Relaxed structures: Im-3m Cr(111) on R-3m Sb2Te2Se(0001)

1 cell of Cr(111) on 1 of Sb2Te2Se(0001), with [01-1] along [1-210]; the film is strained by +0.6% and +0.6% in the plane and −0.7% along its normal. The learned potential PET-MAD placed the film on the substrate, for up to three pairs of terminations. DFT then relaxed up to 6 Å on each side of the interface, with the rest of the substrate held and the rest of the film rigid, and the same atoms of each slab alone.

The interface (Cr14Sb6Se3Te6), relaxed in r2SCAN+rVV10:
29
Lattice="4.1991 0 0 -2.0995 3.6365 0 0 0 53.76" pbc="T T F"
Te -2.095 3.635 7.121
Sb 2.103 1.214 8.845
Se 0.006 2.427 10.641
Sb 0 0 12.435
Te 2.099 1.212 14.169
Te 0 2.424 17.278
Sb 0 0 19.013
Se 2.099 1.212 20.794
Sb 0 2.424 22.575
Te 0 0 24.31
Te 2.099 1.212 27.419
Sb 0 2.424 29.153
Se 4.194 0.003 30.886
Sb 2.022 1.257 32.617
Te -0.125 2.495 34.632
Cr 1.968 1.287 35.829
Cr 4.073 0.072 36.694
Cr -0.126 2.496 37.52
Cr 1.974 1.284 38.357
Cr 4.073 0.072 39.202
Cr -0.126 2.497 40.044
Cr 1.973 1.284 40.895
Cr 4.073 0.072 41.747
Cr -0.126 2.496 42.593
Cr 1.973 1.284 43.439
Cr 4.073 0.072 44.285
Cr -0.126 2.496 45.13
Cr 1.973 1.284 45.976
Cr 4.073 0.072 46.822

The strained slab of Im-3m Cr(111) alone (Cr14), relaxed in r2SCAN+rVV10:
14
Lattice="4.1991 0 0 -2.0995 3.6365 0 0 0 24" pbc="T T F"
Cr 1.967 1.29 6.5
Cr 4.063 0.079 7.411
Cr -0.138 2.505 8.108
Cr 1.961 1.293 9.046
Cr 4.061 0.081 9.883
Cr -0.138 2.505 10.715
Cr 1.962 1.292 11.579
Cr 4.062 0.08 12.423
Cr -0.137 2.504 13.269
Cr 1.962 1.292 14.115
Cr 4.062 0.08 14.961
Cr -0.137 2.504 15.807
Cr 1.962 1.292 16.653
Cr 4.062 0.08 17.499
